Relaxed structures: Fm-3m BaSe(100) on P63mc AlN(11-20)

5 cells of BaSe(100) on 4 of AlN(11-20), with [031] along [0001]; the film is strained by +2.8% and −4.9% in the plane and +0.6% along its normal. The learned potential PET-MAD placed the film on the substrate, for up to three pairs of terminations. DFT then relaxed up to 6 Å on each side of the interface, with the rest of the substrate held and the rest of the film rigid, and the same atoms of each slab alone.

The interface (96 Al, 30 Ba, 96 N and 30 Se atoms), relaxed in r2SCAN+rVV10:
252
Lattice="9.9436 0 0 0 10.7442 0 0 0 50.4" pbc="T T F"
N 3.107 0.896 7.078
N 8.079 0.896 7.078
N 0.623 4.478 7.079
N 5.595 4.478 7.079
N 3.107 6.269 7.078
N 8.079 6.269 7.078
N 0.623 9.85 7.079
N 5.595 9.85 7.079
Al 4.869 0.734 7.249
Al 9.841 0.734 7.249
Al 2.385 4.64 7.246
Al 7.357 4.64 7.246
Al 4.869 6.106 7.249
Al 9.841 6.106 7.249
Al 2.385 10.012 7.246
Al 7.357 10.012 7.246
N 0.591 1.79 8.599
Al 2.488 1.804 8.561
N 5.563 1.79 8.599
Al 7.459 1.804 8.561
Al 0.001 3.568 8.56
N 3.077 3.582 8.597
Al 4.973 3.568 8.56
N 8.049 3.582 8.597
N 0.591 7.162 8.599
Al 2.488 7.176 8.561
N 5.563 7.162 8.599
Al 7.459 7.176 8.561
Al 0.001 8.94 8.56
Al 4.973 8.94 8.56
N 3.077 8.954 8.597
N 8.049 8.954 8.597
N 3.063 0.905 10.154
Al 4.963 0.891 10.173
N 8.035 0.905 10.154
Al 9.935 0.891 10.173
N 0.577 4.468 10.154
Al 2.478 4.482 10.172
N 5.549 4.468 10.154
Al 7.45 4.482 10.172
N 3.063 6.277 10.154
Al 4.963 6.263 10.173
N 8.035 6.277 10.154
Al 9.935 6.263 10.173
N 0.577 9.84 10.154
N 5.549 9.84 10.154
Al 2.478 9.854 10.172
Al 7.45 9.854 10.172
N 0.582 1.79 11.707
Al 2.478 1.794 11.709
N 5.554 1.79 11.707
Al 7.449 1.794 11.709
N 3.068 3.582 11.706
Al 4.963 3.579 11.708
N 8.039 3.582 11.706
Al 9.935 3.579 11.708
N 0.582 7.162 11.707
Al 2.478 7.166 11.709
N 5.554 7.162 11.707
Al 7.449 7.166 11.709
N 3.068 8.954 11.706
Al 4.963 8.951 11.708
N 8.039 8.954 11.706
Al 9.935 8.951 11.708
N 3.066 0.895 13.255
Al 4.963 0.895 13.255
N 8.038 0.895 13.255
Al 9.935 0.895 13.255
N 0.58 4.477 13.255
Al 2.478 4.477 13.255
N 5.552 4.477 13.255
Al 7.449 4.477 13.255
N 3.066 6.267 13.255
Al 4.963 6.267 13.255
N 8.038 6.267 13.255
Al 9.935 6.267 13.255
N 0.58 9.849 13.255
Al 2.478 9.849 13.255
N 5.552 9.849 13.255
Al 7.449 9.849 13.255
N 0.58 1.791 14.806
Al 2.478 1.791 14.806
N 5.552 1.791 14.806
Al 7.449 1.791 14.806
N 3.066 3.581 14.806
Al 4.963 3.581 14.806
N 8.038 3.581 14.806
Al 9.935 3.581 14.806
N 0.58 7.163 14.806
Al 2.478 7.163 14.806
N 5.552 7.163 14.806
Al 7.449 7.163 14.806
N 3.066 8.954 14.806
Al 4.963 8.954 14.806
N 8.038 8.954 14.806
Al 9.935 8.954 14.806
N 3.066 0.895 16.357
Al 4.963 0.895 16.357
N 8.038 0.895 16.357
Al 9.935 0.895 16.357
N 0.58 4.477 16.357
Al 2.478 4.477 16.357
N 5.552 4.477 16.357
Al 7.449 4.477 16.357
N 3.066 6.267 16.357
Al 4.963 6.267 16.357
N 8.038 6.267 16.357
Al 9.935 6.267 16.357
N 0.58 9.849 16.357
Al 2.478 9.849 16.357
N 5.552 9.849 16.357
Al 7.449 9.849 16.357
N 0.58 1.791 17.907
Al 2.478 1.791 17.907
N 5.552 1.791 17.907
Al 7.449 1.791 17.907
N 3.066 3.581 17.907
Al 4.963 3.581 17.907
N 8.038 3.581 17.907
Al 9.935 3.581 17.907
N 0.58 7.163 17.907
Al 2.478 7.163 17.907
N 5.552 7.163 17.907
Al 7.449 7.163 17.907
N 3.066 8.954 17.907
Al 4.963 8.954 17.907
N 8.038 8.954 17.907
Al 9.935 8.954 17.907
N 3.074 0.897 19.441
N 8.037 0.879 19.436
Al 9.931 0.887 19.431
N 0.584 4.484 19.445
N 0.595 9.851 19.432
Al 4.968 0.896 19.463
Al 2.487 4.497 19.464
N 5.54 4.474 19.488
Al 7.435 4.479 19.471
N 3.068 6.287 19.487
Al 4.968 6.276 19.492
N 8.033 6.265 19.474
Al 9.934 6.267 19.46
Al 2.496 9.844 19.463
N 5.551 9.841 19.474
Al 7.443 9.829 19.466
Al 2.47 1.825 20.941
Al 7.434 1.786 20.949
Al 0.004 8.926 20.935
N 0.568 1.801 20.955
N 5.544 1.8 21.014
N 3.049 3.625 21.037
N 8.011 3.587 21.038
Al 9.919 3.592 20.967
N 0.584 7.14 21.014
Al 4.982 8.938 21.043
N 8.05 8.926 21.006
N 3.088 8.963 21.016
Al 4.952 3.604 21.077
N 5.555 7.138 21.069
Al 7.452 7.134 21.058
Al 2.495 7.175 21.069
N 8.04 0.834 22.478
Al 9.928 0.846 22.496
N 3.078 0.92 22.488
N 0.642 9.856 22.456
Al 4.952 0.885 22.584
N 0.566 4.476 22.554
Al 2.479 4.563 22.623
N 8.043 6.237 22.639
Al 0.001 6.252 22.615
Al 7.462 9.793 22.601
Al 2.54 9.874 22.584
N 5.587 9.856 22.591
N 5.499 4.472 22.711
Al 7.393 4.479 22.658
N 3.082 6.347 22.697
Al 4.982 6.303 22.719
Al 2.315 2.008 23.733
Al 9.879 8.767 23.715
Al 7.256 1.86 23.754
Al 9.756 3.333 23.782
N 0.589 1.749 23.96
N 5.513 1.775 24.105
N 8.009 3.449 24.105
N 2.964 3.612 24.126
N 0.666 7.196 24.057
N 8.152 8.913 24.09
Al 5.026 8.957 24.147
N 3.186 9.129 24.147
Al 4.787 3.465 24.224
N 5.627 7.216 24.212
Al 7.479 7.18 24.193
Al 2.454 7.438 24.188
Se 8.303 5.934 26.467
Ba 3.192 0.11 26.606
Ba 1.455 4.529 26.633
Se 6.114 9.909 26.605
Ba 7.406 2.603 26.882
Se 4.532 3.665 26.852
Ba 5.317 6.75 26.93
Se 2.308 7.589 26.9
Ba 9.199 9.009 26.884
Se 0.328 1.369 27.153
Se 3.313 0.281 30.066
Se 7.288 2.5 30.145
Ba 4.291 3.514 30.122
Se 1.323 4.62 30.055
Ba 8.299 5.711 30.091
Ba 2.313 7.816 30.137
Se 9.246 8.89 30.146
Ba 6.269 10.004 30.075
Ba 0.35 1.402 30.23
Se 5.318 6.768 30.205
Ba 3.308 0.315 33.444
Se 0.324 1.389 33.444
Ba 7.285 2.464 33.444
Se 4.302 3.538 33.444
Ba 1.319 4.613 33.444
Se 8.279 5.687 33.444
Ba 5.296 6.761 33.444
Se 2.313 7.836 33.444
Ba 9.274 8.91 33.444
Se 6.291 9.985 33.444
Se 3.308 0.315 36.769
Ba 0.324 1.389 36.769
Se 7.285 2.464 36.769
Ba 4.302 3.538 36.769
Se 1.319 4.613 36.769
Ba 8.279 5.687 36.769
Se 5.296 6.761 36.769
Ba 2.313 7.836 36.769
Se 9.274 8.91 36.769
Ba 6.291 9.985 36.769
Ba 3.311 0.318 40.097
Se 0.327 1.386 40.094
Ba 7.288 2.467 40.097
Se 4.305 3.535 40.094
Ba 1.322 4.616 40.097
Se 8.282 5.684 40.094
Ba 5.299 6.765 40.097
Se 2.316 7.833 40.094
Ba 9.277 8.914 40.097
Se 6.293 9.982 40.094
Ba 0.328 1.385 43.343
Ba 4.306 3.534 43.343
Ba 8.283 5.683 43.343
Ba 2.317 7.832 43.343
Ba 6.295 9.981 43.343
Se 3.313 0.311 43.366
Se 7.29 2.46 43.366
Se 1.324 4.609 43.366
Se 5.301 6.758 43.366
Se 9.279 8.906 43.366

The strained slab of Fm-3m BaSe(100) alone (30 Ba and 30 Se atoms), relaxed in r2SCAN+rVV10:
60
Lattice="9.9436 0 0 0 10.7442 0 0 0 30.24" pbc="T T F"
Ba 3.297 0.326 6.887
Se 0.315 1.403 6.861
Ba 7.274 2.479 6.883
Se 4.293 3.555 6.86
Ba 1.308 4.622 6.887
Se 8.27 5.701 6.86
Ba 5.287 6.778 6.881
Se 2.305 7.851 6.861
Ba 9.264 8.922 6.883
Se 6.28 9.998 6.859
Se 3.296 0.331 10.136
Ba 0.311 1.403 10.131
Se 7.273 2.48 10.134
Ba 4.292 3.563 10.129
Se 1.307 4.628 10.137
Ba 8.268 5.702 10.131
Se 5.284 6.777 10.134
Ba 2.3 7.854 10.129
Se 9.26 8.924 10.135
Ba 6.278 10.002 10.13
Ba 3.295 0.332 13.459
Se 0.311 1.407 13.459
Ba 7.272 2.481 13.459
Se 4.289 3.556 13.459
Ba 1.306 4.63 13.459
Se 8.266 5.704 13.459
Ba 5.283 6.779 13.459
Se 2.3 7.853 13.459
Ba 9.261 8.928 13.459
Se 6.278 10.002 13.459
Se 3.295 0.332 16.784
Ba 0.311 1.407 16.784
Se 7.272 2.481 16.784
Ba 4.289 3.556 16.784
Se 1.306 4.63 16.784
Ba 8.266 5.704 16.784
Se 5.283 6.779 16.784
Ba 2.3 7.853 16.784
Se 9.261 8.928 16.784
Ba 6.278 10.002 16.784
Ba 3.298 0.336 20.112
Se 0.314 1.404 20.109
Ba 7.275 2.485 20.112
Se 4.292 3.552 20.109
Ba 1.309 4.633 20.112
Se 8.269 5.701 20.109
Ba 5.287 6.782 20.112
Se 2.303 7.85 20.109
Ba 9.264 8.931 20.112
Se 6.28 9.999 20.109
Se 3.3 0.328 23.381
Ba 0.315 1.403 23.358
Se 7.277 2.477 23.381
Ba 4.293 3.552 23.358
Se 1.311 4.626 23.381
Ba 8.27 5.7 23.358
Se 5.288 6.775 23.381
Ba 2.304 7.849 23.358
Se 9.266 8.924 23.381
Ba 6.282 9.998 23.358
